Relaxed structures: amorphous Ge50Pb37Hf13 oxide

A learned potential made each cell by melting and quenching, and DFT then relaxed it at 0 K.

A cell of the glass, with its volume free (Ge19Hf5O62Pb14), relaxed in r2SCAN+rVV10:
100
Lattice="11.5595 0 0 0 11.5595 0 0 0 11.5595" pbc="T T T"
Pb 7.755 6.103 0.081
O 7.535 2.09 0.192
O 5.019 8.377 0.392
O 10.51 1.835 0.612
O 2.713 6.715 0.659
Pb 1.953 10.524 0.733
Ge 8.883 1.13 0.801
O 5.576 5.641 0.794
Ge 4.402 6.878 1.069
O 0.34 8.022 1.169
O 9.142 8.991 1.333
Pb 5.571 3.388 1.478
O 11.307 10.735 1.633
O 4.368 0.68 1.981
Ge 10.768 9.09 1.977
O 7.806 4.197 2.141
Pb 10.167 4.549 2.122
Pb 5.77 10.386 2.104
O 1.636 0.786 2.16
Hf 1.854 7.313 2.384
O 9.069 0.873 2.529
O 2.345 9.307 2.496
O 9.532 6.668 2.611
Hf 11.206 0.993 2.704
O 1.09 5.436 2.723
O 2.979 3.187 2.762
O 4.077 7.09 2.804
Ge 3.114 1.403 2.921
O 7.008 8.11 3.098
O 0.217 2.875 3.343
Ge 1.578 3.974 3.519
O 5.675 4.014 3.631
O 11.277 8.745 3.634
Ge 8.381 7.205 3.749
Ge 7.419 4.29 3.888
O 4.755 9.506 4.073
O 6.6 11.345 4.064
O 9.318 4.268 4.315
Hf 5.456 7.496 4.302
O 9.214 10.255 4.364
O 11.441 0.304 4.531
O 7.202 6.038 4.527
O 2.028 7.406 4.525
O 3.13 1.123 4.643
Pb 2.153 9.743 4.735
Ge 8.179 0.009 4.876
Ge 10.311 9.08 5.102
O 2.062 4.513 5.167
O 9.139 1.412 5.262
O 9.18 7.723 5.263
O 7.383 3.281 5.439
O 4.421 6.121 5.412
Ge 5.84 10.233 5.448
Ge 2.68 6.165 5.554
Ge 9.184 3.279 5.826
Pb 5.095 3.706 5.917
O 6.166 8.534 5.894
Ge 10.97 0.962 6.134
O 11.524 9.158 6.304
O 7.294 11.021 6.34
O 10.811 2.74 6.383
O 4.54 10.955 6.442
Hf 2.974 0.851 6.632
O 1.044 0.813 6.9
O 3.18 8.779 7.139
O 8.948 4.393 7.267
O 2.306 6.234 7.269
O 10.119 11.474 7.278
Pb 7.667 6.605 7.393
O 3.537 2.45 7.531
O 5.972 4.947 7.653
Pb 1.807 4.056 8.034
Ge 4.093 10.034 8.112
Pb 0.23 10.137 8.325
O 3.117 11.448 8.449
Ge 2.775 7.634 8.493
O 5.782 9.771 8.614
Pb 7.91 11.327 8.575
Ge 9.646 4.638 8.894
O 9.602 6.386 8.937
O 6.423 1.538 9.051
O 4.259 6.809 9.113
O 1.152 7.818 9.085
Ge 5.205 5.132 9.232
O 8.96 1.891 9.279
O 11.17 3.959 9.42
O 3.618 4.31 9.448
O 3.568 9.047 9.61
Pb 4.278 2.024 9.77
O 6.461 6.448 9.787
Pb 11.051 1.753 9.881
Ge 7.471 2.683 10.005
Hf 5.542 8.299 10.016
O 8.441 4.251 10.156
O 5.955 3.749 10.275
O 10.335 9.118 10.252
Pb 11.303 6.977 10.518
O 7.458 8.802 10.654
Ge 8.936 9.526 11.208
O 8.688 11.276 11.299

A cell of the glass, with its volume free (Ge19Hf5O62Pb14), relaxed in r2SCAN+rVV10:
100
Lattice="11.6283 0 0 0 11.6283 0 0 0 11.6283" pbc="T T T"
O 7.368 4.446 0.095
O 3.111 6.65 0.138
O 8.786 9.692 0.108
Pb 8.749 2.22 0.459
Pb 2.165 8.919 0.612
O 2.272 1.204 0.788
O 0.09 2.671 0.777
Ge 1.306 3.923 1.023
Ge 0.549 0.807 1.202
O 0.504 5.491 1.358
Pb 4.92 7.104 1.623
Ge 8.774 10.436 1.621
Ge 6.741 4.44 1.73
Pb 5.571 11.42 1.697
O 4.993 4.641 1.835
O 0.984 10.704 1.79
O 8.661 0.497 2.106
O 11.43 8.021 2.098
O 7.392 2.929 2.283
O 2.322 3.638 2.403
O 4.598 9.39 2.369
O 7.416 9.637 2.447
O 7.283 5.993 2.465
O 10.109 10.15 2.7
O 11.432 1.149 2.812
Ge 11.521 6.404 2.771
Ge 0.206 9.593 2.977
O 10.009 5.516 3.063
Hf 3.759 4.494 3.562
O 3.684 6.496 3.64
O 1.78 8.982 3.567
Ge 8.495 6.13 3.759
Pb 11.566 3.216 3.918
O 8.981 7.818 3.971
Hf 10.012 0.248 4.073
Ge 7.935 9.197 4.115
Ge 4.883 9.666 4.085
O 4.929 11.41 4.129
Pb 6.695 1.812 4.296
O 0.801 6.414 4.251
O 9.462 2.228 4.526
O 5.353 3.708 4.464
O 11.551 10.558 4.531
O 6.341 8.81 4.732
O 8.545 10.642 4.843
Hf 2.367 7.592 4.902
Pb 2.129 11.249 4.955
O 7.912 5.346 5.145
O 2.62 4.181 5.181
O 3.874 8.93 5.278
O 1.09 1.88 5.415
O 10.278 0.604 6.166
Ge 2.084 3.002 6.339
O 1.512 9.088 6.324
Ge 9.387 2.146 6.402
Pb 6.254 4.719 6.36
O 7.585 2.018 6.541
O 2.517 6.566 6.695
O 8.134 8.185 6.722
O 9.694 3.914 6.758
O 3.539 2.143 6.863
Pb 10.322 10.041 6.993
Pb 6.142 9.178 7.179
O 5.336 6.95 7.41
O 3.244 11.052 7.434
Pb 0.215 5.809 7.518
O 1.224 3.669 7.711
Ge 2.178 9.656 7.836
Ge 3.686 6.918 7.939
O 7.857 11.046 8.05
Ge 3.774 0.973 8.128
Ge 8.586 7.434 8.218
O 9.468 2.042 8.364
O 8.178 5.704 8.445
O 5.447 1.01 8.458
Ge 9.091 3.978 8.478
O 0.739 10.413 8.498
Hf 7.382 1.303 8.554
O 10.287 7.561 8.595
O 3.188 8.481 8.691
O 7.462 3.4 9.078
O 3.605 5.619 9.15
O 7.641 8.416 9.39
O 10.156 10.53 9.427
Pb 0.197 2.552 9.504
O 10.46 4.425 9.483
O 2.884 1.409 9.592
O 0.981 6.378 9.689
Pb 6.358 5.227 9.916
Hf 8.299 10.323 9.898
Ge 0.138 10.462 10.256
O 7.721 0.579 10.473
Ge 2.417 5.75 10.465
O 1.987 10.627 10.639
Pb 10.661 6.954 10.807
Ge 3.002 0.375 11.042
O 2.009 4.103 11.034
O 0.186 8.89 11.039
O 11.3 0.259 11.345
O 4.526 11.304 11.376

A cell of the glass, with its volume free (Ge19Hf5O62Pb14), relaxed in r2SCAN+rVV10:
100
Lattice="11.9987 0 0 0 11.9987 0 0 0 11.9987" pbc="T T T"
Hf 1.861 2.649 0.101
Pb 10.317 2.807 0.132
O 11.352 7.297 0.102
O 4.891 11.118 0.056
O 0.786 4.554 0.355
O 0.185 1.762 0.451
O 7.811 7.384 0.593
Ge 4.659 0.739 0.726
O 4.887 2.513 0.664
O 7.233 3.989 0.708
O 6.63 0.779 1.007
O 2.709 6.719 1.1
Pb 4.926 9.074 1.242
Ge 8.586 8.91 1.35
O 7.121 9.911 1.371
Ge 7.335 2.392 1.483
O 9.006 1.941 1.694
O 4.763 4.65 1.69
O 2.455 2.709 2.027
Pb 7.307 5.848 2.341
Pb 0.97 8.295 2.344
O 4.2 0.746 2.454
O 9.464 10.215 2.473
Hf 4.365 2.85 2.749
Hf 3.825 6.079 2.678
O 9.022 7.775 2.742
Pb 1.743 0.597 2.891
O 2.671 9.719 2.869
O 6.463 2.715 3.018
O 5.424 7.08 2.965
Pb 7.245 11.436 3.057
O 5.422 10.039 3.414
Ge 9.809 9.041 3.758
O 2.292 6.92 3.864
O 3.664 4.459 3.956
O 11.461 8.7 4.117
Ge 3.858 9.936 4.134
O 1.274 1.672 4.792
O 3.359 11.489 4.837
O 4.398 2.189 4.879
O 8.734 9.328 5.134
Pb 7.19 2.693 5.344
Ge 2.704 7.31 5.542
O 3.685 8.793 5.489
Ge 3.944 4.295 5.683
O 8.449 4.762 5.668
Ge 4.192 0.691 5.793
O 5.662 4.319 5.994
Pb 11.091 6.748 6.087
O 3.67 6.019 6.253
Pb 0.886 9.942 6.326
Ge 1.728 2.024 6.389
Pb 6.878 6.309 6.431
O 9.604 11.664 6.393
O 5.674 0.021 6.495
O 1.306 7.662 6.504
O 2.539 3.632 6.569
Ge 9.432 9.952 6.669
O 10.892 9.011 6.891
O 3.021 0.989 7.083
O 9.203 2.55 7.091
Ge 9.226 4.309 7.236
O 9.013 6.933 7.248
O 0.362 1.869 7.497
O 5.94 2.337 7.732
O 10.755 4.933 7.737
Hf 9.623 0.841 8.042
O 8.372 9.497 8.046
Ge 6.12 0.616 8.13
O 7.682 4.626 8.206
O 1.3 9.99 8.476
O 7.795 0.41 8.569
Ge 8.924 7.926 8.665
Ge 6.4 3.608 8.887
Pb 2.768 4.881 8.873
O 10.607 11.244 8.852
Ge 0.341 1.871 9.283
O 5.035 4.601 9.381
Ge 0.153 10.797 9.474
O 5.256 11.948 9.45
O 10.615 1.943 9.569
O 10.447 7.964 9.585
O 7.768 7.083 9.681
O 1.006 0.333 9.855
O 1.387 3.068 9.976
Pb 3.288 11.16 10.25
O 1.546 6.358 10.352
O 6.65 2.925 10.457
Pb 11.334 5.632 10.466
O 6.023 8.973 10.901
O 0.031 9.936 11.022
Pb 7.067 11.048 11.028
Ge 6.803 7.45 11.097
Ge 10.833 8.668 11.199
O 3.258 4.378 11.408
Hf 5.412 4.21 11.59
O 5.721 6.186 11.565
O 3.078 0.967 11.752
O 9.365 9.416 11.817
Ge 2.069 5.654 11.871

A cell of the glass, with its volume free (Ge19Hf5O62Pb14), relaxed in r2SCAN+rVV10:
100
Lattice="11.5643 0 0 0 11.5643 0 0 0 11.5643" pbc="T T T"
O 5.38 2.606 0.056
O 10.234 5.821 0.15
O 8.904 3.617 0.31
Ge 3.913 11.081 0.266
O 0.065 2.828 0.501
Hf 10.338 7.922 0.486
O 2.801 9.747 0.488
O 9.759 9.906 0.519
Pb 7.362 1.919 0.815
Ge 3.859 2.486 0.854
Pb 5.256 7.763 0.893
O 3.098 0.899 0.965
O 1.389 5.31 0.97
O 5.526 10.954 0.96
O 4.386 5.585 1.205
Hf 10.447 4.24 1.41
Ge 7.523 5.419 1.628
O 0.367 8.894 1.944
O 9.921 0.676 2.049
Ge 2.057 9.25 2.009
Ge 9.503 10.52 2.136
O 6.517 4.031 2.201
O 2.736 7.588 2.187
O 6.757 6.867 2.262
O 9.523 7.828 2.321
O 3.881 3.131 2.519
Ge 1.67 6.178 2.46
O 7.768 10.271 2.479
Ge 4.871 4.619 2.569
O 8.946 5.113 2.585
Ge 6.078 10.716 2.637
O 11.519 6.235 2.881
O 5.452 9.12 3.031
O 10.594 3.179 3.222
O 2.727 10.151 3.347
O 5.633 0.562 3.509
Ge 10.342 1.465 3.596
O 10.155 9.981 3.698
O 2.37 5.352 3.836
Hf 10.967 8.087 3.754
Pb 7.641 8.138 4.021
O 5.069 5.492 4.067
Pb 3.469 0.605 4.494
O 0.112 0.888 4.537
O 8.928 1.202 4.633
Pb 6.976 2.451 4.733
Pb 3.919 8.637 4.655
O 1.286 7.831 4.772
Pb 9.728 4.949 4.945
Ge 1.821 6.244 5.324
O 9.939 7.426 5.313
Pb 1.155 2.709 5.401
O 7.355 10.284 5.551
O 4.451 10.555 5.747
Ge 4.852 5.331 5.811
O 0.462 5.33 5.889
Pb 9.521 11.03 6.048
O 3.347 6.233 6.249
O 4.982 3.719 6.343
O 6.174 6.431 6.308
O 6.079 1.195 6.393
O 8.218 3.54 6.445
Ge 6.038 11.008 6.414
O 2.162 1.213 6.801
O 10.962 3.342 7.013
Ge 9.354 2.848 7.583
Pb 10.585 7.842 7.631
O 9.219 1.1 7.72
O 2.094 3.825 7.774
O 1.196 6.808 7.948
Hf 0.443 4.948 7.964
Ge 6.583 6.673 8.027
O 7.759 7.993 8.02
O 6.054 10.474 8.086
Ge 2.525 2.162 8.218
Pb 6.058 2.683 8.162
O 10.204 5.771 8.584
Pb 3.076 7.974 8.654
O 7.333 5.334 8.841
O 4.078 2.068 8.936
O 5.092 6.932 8.881
O 9.274 10.071 8.95
O 9.226 3.332 9.279
O 1.241 1.881 9.522
Ge 8.19 8.856 9.53
Ge 6.108 10.936 9.769
Pb 9.554 0.528 9.915
O 0.808 4.702 10.068
O 7.167 0.705 10.165
Hf 8.899 5.15 10.161
O 4.373 10.983 10.155
Pb 4.848 4.933 10.438
O 3.001 6.536 10.406
O 6.789 9.422 10.445
O 9.009 7.632 10.487
Ge 1.195 3.054 10.81
Ge 1.403 6.171 10.965
O 0.508 7.646 10.993
O 2.835 3.426 11.344
O 7.245 5.617 11.462

A cell of the glass, with its volume free (Ge19Hf5O62Pb14), relaxed in r2SCAN+rVV10:
100
Lattice="11.7626 0 0 0 11.7626 0 0 0 11.7626" pbc="T T T"
Ge 4.923 6.568 0.225
Hf 10.497 4.304 0.284
O 1.776 6.461 0.302
Ge 9.566 1.436 0.383
O 0.616 3.475 0.362
Pb 9.71 8.556 0.543
Ge 7.75 5.308 0.654
O 4.549 8.137 0.978
O 10.183 0.026 1.122
O 9.306 5.945 1.055
O 4.004 0.222 1.195
O 3.318 3.022 1.248
Pb 1.758 8.665 1.232
O 4.218 5.41 1.311
Hf 1.869 4.653 1.395
O 6.674 10.923 1.374
O 9.506 2.849 1.474
O 11.573 5.192 1.815
Hf 5.215 3.629 2.013
O 7.002 4.56 2.034
O 6.208 1.921 2.296
O 11.45 8.133 2.3
O 6.886 8.401 2.462
Ge 5.156 8.409 2.62
Hf 5.397 0.077 2.653
O 9.247 9.579 2.735
Ge 11.719 6.56 2.91
O 1.779 6.314 3.001
Pb 10.968 10.89 3.013
O 4.543 9.929 3.242
Pb 8.189 2.583 3.391
O 1.802 3.846 3.383
Ge 7.706 9.592 3.51
O 4.807 4.232 3.837
O 4.652 7.259 3.844
O 6.935 11.136 3.939
Pb 1.882 1.614 4.075
O 4.542 1.066 4.232
O 11.549 5.915 4.537
Ge 1.508 5.181 4.566
Ge 4.626 5.734 4.687
O 9.652 11.754 4.694
O 7.367 8.732 5.026
O 2.371 10.544 5.24
O 11.702 1.855 5.3
O 7.84 3.843 5.301
O 3.029 5.702 5.444
Pb 4.459 9.799 5.62
Pb 7.58 0.485 6.027
Ge 10.735 0.565 5.969
Ge 4.517 1.483 5.952
O 2.879 2.089 6.118
O 1.055 4.322 6.062
O 5.666 5.658 6.09
Pb 10.624 3.756 6.294
O 9.753 8.338 6.285
O 0.785 8.339 6.374
Ge 6.636 4.207 6.465
Ge 1.354 10.037 6.534
Ge 8.085 8.812 6.622
O 5.486 2.822 6.672
O 11.625 10.971 6.666
O 5.064 11.757 6.688
O 9.73 1.243 7.23
O 8.11 10.464 7.202
Pb 2.809 4.082 7.347
Ge 11.103 8.031 7.326
O 7.24 7.776 7.706
O 10.774 6.336 7.8
O 7.27 4.521 8.09
O 2.149 10.053 8.101
O 11.655 3.701 8.42
O 11.148 9.002 8.802
O 1.587 5.964 8.922
Ge 11.69 5.347 8.974
Pb 9.61 11.228 9.033
Pb 8.174 6.364 9.063
Pb 4.061 9.227 9.215
O 0.042 11.649 9.792
Pb 7.079 2.799 9.898
Hf 0.903 9.904 9.906
Pb 0.68 2.064 10.037
O 2.256 8.213 10.137
O 3.589 1.65 10.439
Ge 2.44 6.428 10.422
O 4.251 6.597 10.362
O 10.919 5.537 10.498
O 2.885 10.681 10.63
O 5.611 11.409 10.569
O 10.316 2.361 10.833
O 2.708 4.445 10.76
O 8.194 9.998 10.784
O 8.308 4.242 11.112
Ge 4.019 0.099 11.239
Ge 3.781 3.184 11.278
O 7.968 1.018 11.399
O 5.497 3.504 11.507
Ge 7.147 11.148 11.502
O 0.122 9.344 11.638
O 6.653 6.495 11.68

A cell of the glass, with its volume free (Ge19Hf5O62Pb14), relaxed in r2SCAN+rVV10:
100
Lattice="11.6371 0 0 0 11.6371 0 0 0 11.6371" pbc="T T T"
O 9.808 8.166 0.006
O 0.195 3.97 0.133
O 8.097 5.823 0.172
O 6.939 1.182 0.336
Hf 0.157 1.912 0.304
O 2.226 9.203 0.289
Pb 2.963 11.493 0.523
O 0.792 0.043 0.624
O 9.825 1.554 0.646
O 4.933 3.581 0.799
O 8.79 10.672 1.121
Ge 8.433 0.74 1.181
Ge 5.568 8.983 1.376
O 4.44 7.585 1.537
O 9.62 4.151 1.704
O 7.148 8.309 1.71
Ge 8.56 5.542 1.84
Hf 9.045 8.766 1.771
O 2.636 5.662 2.049
Pb 5.436 1.838 2.238
Pb 2.113 7.895 2.191
O 0.154 2.299 2.356
O 9.447 6.88 2.557
O 7.885 1.385 2.793
O 5.17 10.035 2.756
Ge 10.765 3.601 2.893
O 7.309 5.264 3.024
O 2.899 2.95 3.158
Ge 2.053 4.546 3.213
Pb 5.101 5.8 3.232
Pb 1.394 0.603 3.432
O 0.308 4.792 3.426
O 9.822 9.307 3.561
O 10.125 0.446 4.11
Ge 8.889 1.678 4.237
O 9.762 3.197 4.273
O 3.163 8.805 4.333
Ge 4.889 9.134 4.284
O 5.863 7.694 4.438
O 4.06 1.21 4.547
Pb 8.19 6.818 4.829
Ge 10.402 10.432 4.75
O 0.523 10.499 4.84
Ge 3.602 3.075 4.88
O 5.306 3.554 4.922
O 2.741 4.749 4.873
O 1.107 1.824 5.217
O 5.363 10.334 5.506
O 7.783 1.814 5.559
Pb 0.133 6.466 5.592
Ge 4.634 0.221 5.899
O 9.372 10.451 6.186
Pb 1.89 9.349 6.255
O 7.44 4.983 6.369
O 11.115 8.556 6.42
O 10.044 5.557 6.453
Ge 2.025 1.38 6.594
O 3.192 2.731 6.649
Hf 6.389 2.957 6.592
O 3.011 11.512 6.596
O 5.58 1.154 7.019
O 8.282 8.184 7.17
Ge 9.816 9.064 7.475
O 10.35 2.748 7.572
O 1.206 6.649 7.621
Pb 8.322 0.291 7.693
Ge 6.492 5.705 7.716
O 5.772 7.302 7.703
O 5.332 4.415 7.834
Hf 9.198 4.399 7.785
O 1.138 1.111 8.045
O 7.697 2.983 8.123
Pb 2.952 4.928 8.1
O 6.489 10.218 8.142
Ge 6.928 8.567 8.266
Ge 11.619 2.276 8.632
O 9.712 10.311 8.721
O 7.811 5.661 8.893
O 10.327 7.721 8.867
O 0.881 3.803 9.005
Ge 0.444 7.436 8.957
O 1.088 9.043 9.344
O 10.085 5.039 9.615
O 3.512 7.682 9.704
O 7.451 8.125 9.881
O 3.222 10.767 9.916
Pb 5.481 11.398 9.937
O 11.081 1.509 10.064
O 4.777 2.268 10.103
Ge 2.699 9.109 10.238
Ge 0.092 4.79 10.298
Hf 8.921 6.879 10.317
O 3.316 4.756 10.427
O 0.697 6.435 10.395
Pb 6.803 3.161 10.663
Pb 10.884 10.316 10.751
Pb 4.809 6.477 11.023
Ge 3.699 3.193 11.169
O 5.276 9.706 11.492
O 2.319 2.188 11.596
